Relaxed structures: Fm-3m Rh(110) on C2/c Pd5B2(100)

8 cells of Rh(110) on 3 of Pd5B2(100), with [1-10] along [001]; the film is strained by +2.1% and −1.9% in the plane and +0.4% along its normal. The learned potential PET-MAD placed the film on the substrate, for up to three pairs of terminations. DFT then relaxed up to 6 Å on each side of the interface, with the rest of the substrate held and the rest of the film rigid, and the same atoms of each slab alone.

The interface (B24Pd60Rh72), relaxed in r2SCAN+rVV10:
156
Lattice="0 5.4769 0 -14.8881 0 0 0 0 38.4" pbc="T T F"
Pd -14.527 2.635 7.397
Pd -9.565 2.635 7.397
Pd -4.602 2.635 7.397
Pd -10.291 5.372 7.395
Pd -5.329 5.372 7.395
Pd -0.366 5.372 7.395
Pd -11.996 1.833 8.527
Pd -7.033 1.833 8.527
Pd -2.071 1.833 8.527
Pd -12.818 4.571 8.527
Pd -7.856 4.571 8.527
Pd -2.893 4.571 8.527
B -13.949 0.979 8.67
B -8.987 0.979 8.67
B -4.024 0.979 8.67
B -10.864 3.718 8.671
B -5.901 3.718 8.671
B -0.939 3.718 8.671
Pd -14.567 2.498 10.05
Pd -9.604 2.498 10.05
Pd -4.641 2.498 10.05
Pd -10.243 5.237 10.048
Pd -5.28 5.237 10.048
Pd -0.318 5.237 10.048
Pd -12.733 0.609 10.964
Pd -7.77 0.609 10.964
Pd -2.808 0.609 10.964
Pd -12.079 3.349 10.963
Pd -7.116 3.349 10.963
Pd -2.153 3.349 10.963
B -13.418 2.194 12.191
B -8.455 2.194 12.191
B -3.493 2.194 12.191
B -11.398 4.932 12.197
B -6.435 4.932 12.197
B -1.472 4.932 12.197
Pd -10.384 1.353 12.445
Pd -5.422 1.353 12.445
Pd -0.459 1.353 12.445
Pd -14.429 4.092 12.445
Pd -9.466 4.092 12.445
Pd -4.504 4.092 12.445
Pd -12.754 0.573 13.666
Pd -7.791 0.573 13.666
Pd -2.829 0.573 13.666
Pd -12.059 3.311 13.666
Pd -7.097 3.311 13.666
Pd -2.134 3.311 13.666
Pd -14.497 2.524 14.801
Pd -10.314 5.262 14.802
Pd -9.441 2.518 14.858
Pd -0.482 5.257 14.858
Pd -4.537 2.518 15.019
Pd -5.385 5.257 15.017
B -11.366 1.629 15.076
B -6.459 1.704 15.093
B -13.445 4.367 15.079
B -3.463 4.442 15.095
B -1.553 1.649 15.191
B -8.369 4.388 15.193
Pd -12.679 0.421 16.283
Pd -7.728 0.548 16.332
Pd -12.127 3.159 16.282
Pd -2.19 3.285 16.332
Pd -2.917 0.503 16.483
Pd -7.002 3.242 16.482
Pd -0.156 1.301 17.166
Pd -9.76 4.04 17.166
Pd -10.235 1.295 17.29
Pd -14.57 4.034 17.29
Pd -5.334 0.976 17.834
Pd -4.583 3.714 17.834
B -14.169 0.037 18.71
Pd -12.604 2.037 18.691
B -10.633 2.775 18.711
Pd -12.199 4.776 18.691
B -14.69 2.572 18.833
B -6.15 2.637 18.795
Pd -1.833 2.588 18.831
B -10.112 5.311 18.833
Pd -8.081 5.326 18.831
B -3.764 5.375 18.795
Pd -8.303 2.551 18.894
Pd -1.611 5.29 18.894
Rh -10.457 1.234 20.273
Rh -3.439 1.218 20.33
Rh -14.344 3.972 20.272
Rh -6.474 3.956 20.33
Rh -14.434 1.191 20.37
Rh -6.517 1.224 20.384
Rh -10.367 3.93 20.37
Rh -3.396 3.962 20.384
Rh -12.411 2.581 21.655
Rh -8.57 2.571 21.711
Rh -1.351 2.591 21.676
Rh -12.389 5.319 21.655
Rh -8.561 5.33 21.676
Rh -1.343 5.309 21.711
Rh -4.946 2.583 21.891
Rh -4.966 5.321 21.892
Rh -14.284 1.212 22.998
Rh -10.518 1.209 22.955
Rh -14.282 3.947 22.955
Rh -10.516 3.95 22.998
Rh -6.833 1.212 23.094
Rh -3.074 1.203 23.085
Rh -6.838 3.941 23.085
Rh -3.079 3.95 23.094
Rh -12.401 2.579 24.355
Rh -8.706 2.576 24.402
Rh -4.955 2.575 24.445
Rh -1.209 2.581 24.397
Rh -12.399 5.317 24.355
Rh -8.703 5.32 24.397
Rh -4.957 5.314 24.445
Rh -1.206 5.315 24.402
Rh -14.261 1.209 25.746
Rh -10.539 1.209 25.746
Rh -6.817 1.209 25.746
Rh -3.095 1.209 25.746
Rh -14.261 3.948 25.746
Rh -10.539 3.948 25.746
Rh -6.817 3.948 25.746
Rh -3.095 3.948 25.746
Rh -12.4 2.578 27.041
Rh -8.678 2.578 27.041
Rh -4.956 2.578 27.041
Rh -1.234 2.578 27.041
Rh -12.4 5.316 27.041
Rh -8.678 5.316 27.041
Rh -4.956 5.316 27.041
Rh -1.234 5.316 27.041
Rh -14.259 1.21 28.417
Rh -10.537 1.21 28.417
Rh -6.815 1.21 28.417
Rh -3.093 1.21 28.417
Rh -14.259 3.948 28.417
Rh -10.537 3.948 28.417
Rh -6.815 3.948 28.417
Rh -3.093 3.948 28.417
Rh -12.398 2.575 29.777
Rh -8.676 2.575 29.777
Rh -4.954 2.575 29.777
Rh -1.232 2.575 29.777
Rh -12.398 5.314 29.777
Rh -8.676 5.314 29.777
Rh -4.954 5.314 29.777
Rh -1.232 5.314 29.777
Rh -14.258 1.205 30.986
Rh -10.536 1.205 30.986
Rh -6.814 1.205 30.986
Rh -3.092 1.205 30.986
Rh -14.258 3.944 30.986
Rh -10.536 3.944 30.986
Rh -6.814 3.944 30.986
Rh -3.092 3.944 30.986

The strained slab of Fm-3m Rh(110) alone (Rh72), relaxed in r2SCAN+rVV10:
72
Lattice="0 5.4769 0 -14.8881 0 0 0 0 24" pbc="T T F"
Rh -14.254 1.115 6.75
Rh -10.532 1.115 6.75
Rh -6.81 1.115 6.75
Rh -3.088 1.115 6.75
Rh -14.254 3.854 6.75
Rh -10.532 3.854 6.75
Rh -6.81 3.854 6.75
Rh -3.088 3.854 6.75
Rh -12.393 2.485 7.977
Rh -8.671 2.485 7.977
Rh -4.949 2.485 7.977
Rh -1.227 2.485 7.977
Rh -12.393 5.223 7.977
Rh -8.671 5.223 7.977
Rh -4.949 5.223 7.977
Rh -1.227 5.223 7.977
Rh -14.254 1.116 9.31
Rh -10.532 1.116 9.31
Rh -6.81 1.116 9.31
Rh -3.088 1.116 9.31
Rh -14.254 3.854 9.31
Rh -10.532 3.854 9.31
Rh -6.81 3.854 9.31
Rh -3.088 3.854 9.31
Rh -12.393 2.485 10.691
Rh -8.671 2.485 10.691
Rh -4.949 2.485 10.691
Rh -1.227 2.485 10.691
Rh -12.393 5.224 10.691
Rh -8.671 5.224 10.691
Rh -4.949 5.224 10.691
Rh -1.227 5.224 10.691
Rh -14.255 1.116 12.011
Rh -10.533 1.116 12.011
Rh -6.811 1.116 12.011
Rh -3.088 1.116 12.011
Rh -14.255 3.855 12.011
Rh -10.533 3.855 12.011
Rh -6.811 3.855 12.011
Rh -3.088 3.855 12.011
Rh -12.393 2.485 13.306
Rh -8.671 2.485 13.306
Rh -4.949 2.485 13.306
Rh -1.227 2.485 13.306
Rh -12.393 5.223 13.306
Rh -8.671 5.223 13.306
Rh -4.949 5.223 13.306
Rh -1.227 5.223 13.306
Rh -14.252 1.117 14.682
Rh -10.53 1.117 14.682
Rh -6.808 1.117 14.682
Rh -3.086 1.117 14.682
Rh -14.252 3.855 14.682
Rh -10.53 3.855 14.682
Rh -6.808 3.855 14.682
Rh -3.086 3.855 14.682
Rh -12.391 2.482 16.042
Rh -8.669 2.482 16.042
Rh -4.947 2.482 16.042
Rh -1.225 2.482 16.042
Rh -12.391 5.221 16.042
Rh -8.669 5.221 16.042
Rh -4.947 5.221 16.042
Rh -1.225 5.221 16.042
Rh -14.251 1.112 17.251
Rh -10.529 1.112 17.251
Rh -6.807 1.112 17.251
Rh -3.085 1.112 17.251
Rh -14.251 3.851 17.251
Rh -10.529 3.851 17.251
Rh -6.807 3.851 17.251
Rh -3.085 3.851 17.251

The interface (B24Pd60Rh72), relaxed in r2SCAN+rVV10:
156
Lattice="0 5.4769 0 -14.8881 0 0 0 0 38.4" pbc="T T F"
Pd -12.801 0.616 7.382
Pd -7.839 0.616 7.382
Pd -2.876 0.616 7.382
Pd -12.035 3.353 7.383
Pd -7.073 3.353 7.383
Pd -2.11 3.353 7.383
Pd -10.354 1.389 8.645
Pd -5.391 1.389 8.645
Pd -0.428 1.389 8.645
B -13.374 2.244 8.61
B -8.412 2.244 8.61
B -3.449 2.244 8.61
Pd -14.478 4.127 8.648
Pd -9.516 4.127 8.648
Pd -4.553 4.127 8.648
B -11.458 4.983 8.605
B -6.495 4.983 8.605
B -1.532 4.983 8.605
Pd -12.744 0.597 10.029
Pd -7.781 0.597 10.029
Pd -2.818 0.597 10.029
Pd -12.079 3.335 10.031
Pd -7.116 3.335 10.031
Pd -2.153 3.335 10.031
Pd -14.457 2.566 11.165
Pd -9.494 2.566 11.165
Pd -4.532 2.566 11.165
Pd -10.361 5.304 11.164
Pd -5.398 5.304 11.164
Pd -0.435 5.304 11.164
B -11.391 1.701 11.503
B -6.428 1.701 11.503
B -1.465 1.701 11.503
B -13.427 4.441 11.504
B -8.464 4.441 11.504
B -3.502 4.441 11.504
Pd -12.761 0.561 12.699
Pd -7.799 0.561 12.699
Pd -2.836 0.561 12.699
Pd -12.052 3.299 12.699
Pd -7.089 3.299 12.699
Pd -2.127 3.299 12.699
Pd -10.28 1.381 13.65
Pd -5.317 1.381 13.65
Pd -0.355 1.381 13.65
Pd -14.533 4.12 13.65
Pd -9.571 4.12 13.65
Pd -4.608 4.12 13.65
B -13.872 0.288 14.832
B -10.942 3.026 14.832
B -3.888 0.202 14.856
B -6.038 2.94 14.856
B -8.975 0.217 14.971
Pd -2.947 2.107 14.971
B -0.95 2.955 14.971
Pd -6.978 4.846 14.974
Pd -12.782 2.181 15.169
Pd -8.025 2.172 15.156
Pd -12.033 4.919 15.169
Pd -1.902 4.911 15.158
Pd -5.254 1.35 16.288
Pd -4.67 4.087 16.288
Pd -0.126 1.409 16.396
Pd -9.799 4.149 16.395
Pd -10.395 1.371 16.537
Pd -14.421 4.108 16.538
Pd -7.722 0.409 17.244
Pd -2.205 3.143 17.241
B -8.838 2.537 17.372
B -1.093 5.275 17.369
Pd -3.009 0.434 17.578
Pd -6.923 3.176 17.57
B -4.029 2.499 17.726
B -5.896 5.238 17.715
Pd -12.771 0.897 18.198
B -14.061 2.687 18.213
Pd -12.046 3.635 18.194
B -10.758 5.426 18.214
Pd -5.128 1.329 19.013
Pd -0.886 1.39 18.984
Pd -9.047 4.127 18.984
Pd -4.811 4.068 19.014
Pd -9.11 1.421 19.094
Pd -0.828 4.162 19.094
Rh -13.858 2.708 20.271
Rh -2.975 2.679 20.349
Rh -10.965 5.445 20.274
Rh -6.934 2.729 20.402
Rh -6.963 5.418 20.352
Rh -3.004 5.467 20.403
Rh -14.019 0 20.516
Rh -10.806 2.737 20.517
Rh -4.98 1.334 21.684
Rh -1.155 1.345 21.712
Rh -8.759 1.351 21.736
Rh -8.783 4.083 21.713
Rh -4.959 4.072 21.685
Rh -1.179 4.09 21.736
Rh -12.401 1.353 21.913
Rh -12.425 4.091 21.914
Rh -6.839 2.71 23.023
Rh -3.09 2.702 23
Rh -6.848 5.441 23
Rh -3.099 5.449 23.024
Rh -14.301 2.721 23.115
Rh -10.525 2.721 23.13
Rh -14.301 5.459 23.13
Rh -10.525 5.46 23.116
Rh -8.666 1.337 24.441
Rh -4.968 1.339 24.403
Rh -1.27 1.345 24.438
Rh -8.667 4.084 24.438
Rh -4.969 4.077 24.403
Rh -1.272 4.076 24.44
Rh -12.41 1.347 24.478
Rh -12.416 4.085 24.478
Rh -14.274 2.712 25.782
Rh -10.552 2.712 25.782
Rh -6.83 2.712 25.782
Rh -3.108 2.712 25.782
Rh -14.274 5.451 25.782
Rh -10.552 5.451 25.782
Rh -6.83 5.451 25.782
Rh -3.108 5.451 25.782
Rh -12.413 1.342 27.077
Rh -8.691 1.342 27.077
Rh -4.969 1.342 27.077
Rh -1.247 1.342 27.077
Rh -12.413 4.081 27.077
Rh -8.691 4.081 27.077
Rh -4.969 4.081 27.077
Rh -1.247 4.081 27.077
Rh -14.272 2.713 28.452
Rh -10.55 2.713 28.452
Rh -6.828 2.713 28.452
Rh -3.106 2.713 28.452
Rh -14.272 5.451 28.452
Rh -10.55 5.451 28.452
Rh -6.828 5.451 28.452
Rh -3.106 5.451 28.452
Rh -12.411 1.34 29.813
Rh -8.689 1.34 29.813
Rh -4.967 1.34 29.813
Rh -1.245 1.34 29.813
Rh -12.411 4.078 29.813
Rh -8.689 4.078 29.813
Rh -4.967 4.078 29.813
Rh -1.245 4.078 29.813
Rh -14.271 2.708 31.022
Rh -10.549 2.708 31.022
Rh -6.827 2.708 31.022
Rh -3.105 2.708 31.022
Rh -14.271 5.447 31.022
Rh -10.549 5.447 31.022
Rh -6.827 5.447 31.022
Rh -3.105 5.447 31.022

The interface (B24Pd60Rh72), relaxed in r2SCAN+rVV10:
156
Lattice="0 5.4769 0 -14.8881 0 0 0 0 38.4" pbc="T T F"
Pd -11.864 1.745 7.417
Pd -6.902 1.745 7.417
Pd -1.939 1.745 7.417
Pd -12.953 4.484 7.416
Pd -7.99 4.484 7.416
Pd -3.028 4.484 7.416
B -13.686 0.889 7.878
B -8.723 0.889 7.878
B -3.76 0.889 7.878
B -11.133 3.627 7.876
B -6.17 3.627 7.876
B -1.208 3.627 7.876
Pd -14.476 2.589 8.701
Pd -9.514 2.589 8.701
Pd -4.551 2.589 8.701
Pd -10.341 5.327 8.703
Pd -5.378 5.327 8.703
Pd -0.416 5.327 8.703
Pd -12.816 0.629 9.862
Pd -7.854 0.629 9.862
Pd -2.891 0.629 9.862
Pd -12.002 3.368 9.862
Pd -7.039 3.368 9.862
Pd -2.077 3.368 9.862
B -13.416 2.201 11.146
B -8.454 2.201 11.146
B -3.491 2.201 11.146
B -11.402 4.939 11.145
B -6.439 4.939 11.145
B -1.476 4.939 11.145
Pd -10.396 1.368 11.255
Pd -5.433 1.368 11.255
Pd -0.471 1.368 11.255
Pd -14.42 4.106 11.256
Pd -9.458 4.106 11.256
Pd -4.495 4.106 11.256
Pd -12.754 0.573 12.527
Pd -7.791 0.573 12.527
Pd -2.829 0.573 12.527
Pd -12.059 3.311 12.527
Pd -7.097 3.311 12.527
Pd -2.134 3.311 12.527
Pd -9.516 2.554 13.574
Pd -4.541 2.562 13.646
Pd -5.405 5.307 13.645
Pd -14.436 2.579 13.713
Pd -10.389 5.241 13.69
Pd -0.423 5.293 13.712
B -8.488 4.393 13.92
B -11.424 1.671 14.022
B -6.449 1.687 14.035
B -3.488 4.445 14.008
B -1.408 1.714 14.108
B -13.438 4.458 14.062
Pd -2.917 0.705 15.135
Pd -7.818 0.431 15.201
Pd -2.005 3.429 15.227
Pd -12.717 0.488 15.301
Pd -12.202 3.209 15.307
Pd -7.324 3.193 15.256
Pd -10.177 1.49 15.893
Pd -4.692 4.058 15.994
Pd -0.362 1.296 16.134
Pd -5.371 1.418 16.113
Pd -9.834 4.181 16.365
Pd -14.477 4.118 16.576
B -8.812 0.25 17.314
B -11.27 2.763 17.266
B -1.064 2.821 17.312
B -4.561 0.036 17.459
Pd -3.031 2.378 17.549
B -5.928 2.913 17.493
Pd -6.837 4.903 17.52
Pd -2.599 5.149 17.508
Pd -7.814 2.084 17.807
Pd -13.078 1.764 17.98
B -14.089 5.337 18.226
Pd -12.071 4.394 18.325
Pd -10.364 1.22 18.414
Pd -5.105 1.35 18.923
Pd -0.889 1.294 18.887
Pd -4.824 4.026 18.97
Pd -0.885 4.005 19.026
Pd -8.945 4.281 18.984
Rh -13.9 0.008 20.265
Rh -2.967 0.017 20.335
Rh -6.906 2.784 20.34
Rh -6.883 0.006 20.374
Rh -13.992 2.713 20.434
Rh -2.985 2.702 20.365
Rh -10.633 2.808 20.453
Rh -10.659 5.44 20.56
Rh -4.935 1.377 21.645
Rh -8.675 1.383 21.683
Rh -1.116 1.366 21.67
Rh -8.677 4.124 21.722
Rh -4.906 4.121 21.664
Rh -1.14 4.107 21.691
Rh -12.34 1.379 21.831
Rh -12.378 4.096 21.844
Rh -6.772 0.013 23.004
Rh -3.038 0.018 22.973
Rh -6.772 2.751 22.992
Rh -3.041 2.754 22.99
Rh -10.477 0.008 23.111
Rh -14.245 2.74 23.067
Rh -10.468 2.737 23.078
Rh -14.235 5.474 23.069
Rh -12.357 1.375 24.433
Rh -8.612 1.381 24.405
Rh -4.899 1.383 24.373
Rh -1.214 1.376 24.395
Rh -12.365 4.112 24.435
Rh -8.607 4.114 24.412
Rh -4.902 4.119 24.378
Rh -1.208 4.121 24.404
Rh -14.215 0.008 25.744
Rh -10.493 0.008 25.744
Rh -6.771 0.008 25.744
Rh -3.049 0.008 25.744
Rh -14.215 2.747 25.744
Rh -10.493 2.747 25.744
Rh -6.771 2.747 25.744
Rh -3.049 2.747 25.744
Rh -12.354 1.377 27.039
Rh -8.632 1.377 27.039
Rh -4.91 1.377 27.039
Rh -1.188 1.377 27.039
Rh -12.354 4.115 27.039
Rh -8.632 4.115 27.039
Rh -4.91 4.115 27.039
Rh -1.188 4.115 27.039
Rh -14.213 0.009 28.415
Rh -10.491 0.009 28.415
Rh -6.768 0.009 28.415
Rh -3.046 0.009 28.415
Rh -14.213 2.747 28.415
Rh -10.491 2.747 28.415
Rh -6.768 2.747 28.415
Rh -3.046 2.747 28.415
Rh -12.351 1.374 29.775
Rh -8.63 1.374 29.775
Rh -4.907 1.374 29.775
Rh -1.185 1.374 29.775
Rh -12.351 4.113 29.775
Rh -8.63 4.113 29.775
Rh -4.907 4.113 29.775
Rh -1.185 4.113 29.775
Rh -14.212 0.004 30.984
Rh -10.49 0.004 30.984
Rh -6.768 0.004 30.984
Rh -3.046 0.004 30.984
Rh -14.212 2.743 30.984
Rh -10.49 2.743 30.984
Rh -6.768 2.743 30.984
Rh -3.046 2.743 30.984
